Relaxed surfaces of In3Hf6C4 (P-6m2)

Miller indices refer to the conventional cell with roughly a = 3.3 Å, c = 22.6 Å. A slab's termination, or an adsorbate's site, needn't be the most stable one. Unless it was free, the lattice is the bulk crystal's, which may come from another functional.

A (0001) slab with H added as an adsorbate (C12HHf18In9), relaxed in r2SCAN with the first 33 atoms held:
40
Lattice="0 5.7429 0 -4.9735 2.8714 0 0 0 35.0357" pbc="T T F"
In 0 0 6.231
In -1.658 2.871 6.231
In -3.316 5.743 6.231
Hf -1.658 0.957 8.715
Hf -3.316 3.829 8.715
Hf 0 3.829 8.715
C -3.316 1.914 9.876
C 0 1.914 9.876
C -1.658 4.786 9.876
Hf 0 0 11.245
Hf -1.658 2.871 11.245
Hf -3.316 5.743 11.245
C -1.658 0.957 12.641
C -3.316 3.829 12.641
C 0 3.829 12.641
Hf -3.316 1.914 13.778
Hf 0 1.914 13.778
Hf -1.658 4.786 13.778
In 0 0 16.268
In -1.658 2.871 16.268
In -3.316 5.743 16.268
Hf -3.316 1.914 18.758
Hf 0 1.914 18.758
Hf -1.658 4.786 18.758
C -1.658 0.957 19.895
C -3.316 3.829 19.895
C 0 3.829 19.895
Hf 0 0 21.291
Hf -1.658 2.871 21.291
Hf -3.316 5.743 21.291
C -3.316 1.914 22.66
C 0 1.914 22.66
C -1.658 4.786 22.66
Hf -1.653 0.954 23.822
Hf -3.321 3.826 23.822
Hf 0 3.835 23.822
In -1.658 2.871 26.261
In -3.316 5.743 26.261
In 0 0 26.367
H 0 0 28.089

A (0001) slab with H added as an adsorbate (C12HHf18In9), relaxed in r2SCAN with the first 33 atoms held:
40
Lattice="0 5.7429 0 -4.9735 2.8714 0 0 0 35.0357" pbc="T T F"
In 0 0 6.231
In -1.658 2.871 6.231
In -3.316 5.743 6.231
Hf -1.658 0.957 8.715
Hf -3.316 3.829 8.715
Hf 0 3.829 8.715
C -3.316 1.914 9.876
C 0 1.914 9.876
C -1.658 4.786 9.876
Hf 0 0 11.245
Hf -1.658 2.871 11.245
Hf -3.316 5.743 11.245
C -1.658 0.957 12.641
C -3.316 3.829 12.641
C 0 3.829 12.641
Hf -3.316 1.914 13.778
Hf 0 1.914 13.778
Hf -1.658 4.786 13.778
In 0 0 16.268
In -1.658 2.871 16.268
In -3.316 5.743 16.268
Hf -3.316 1.914 18.758
Hf 0 1.914 18.758
Hf -1.658 4.786 18.758
C -1.658 0.957 19.895
C -3.316 3.829 19.895
C 0 3.829 19.895
Hf 0 0 21.291
Hf -1.658 2.871 21.291
Hf -3.316 5.743 21.291
C -3.316 1.914 22.66
C 0 1.914 22.66
C -1.658 4.786 22.66
Hf -1.652 0.955 23.822
Hf -3.311 3.824 23.822
Hf -0.008 3.833 23.803
In -3.328 5.75 26.244
In -0.05 0.066 26.36
In -1.74 2.882 26.36
H -0.925 4.363 27.459
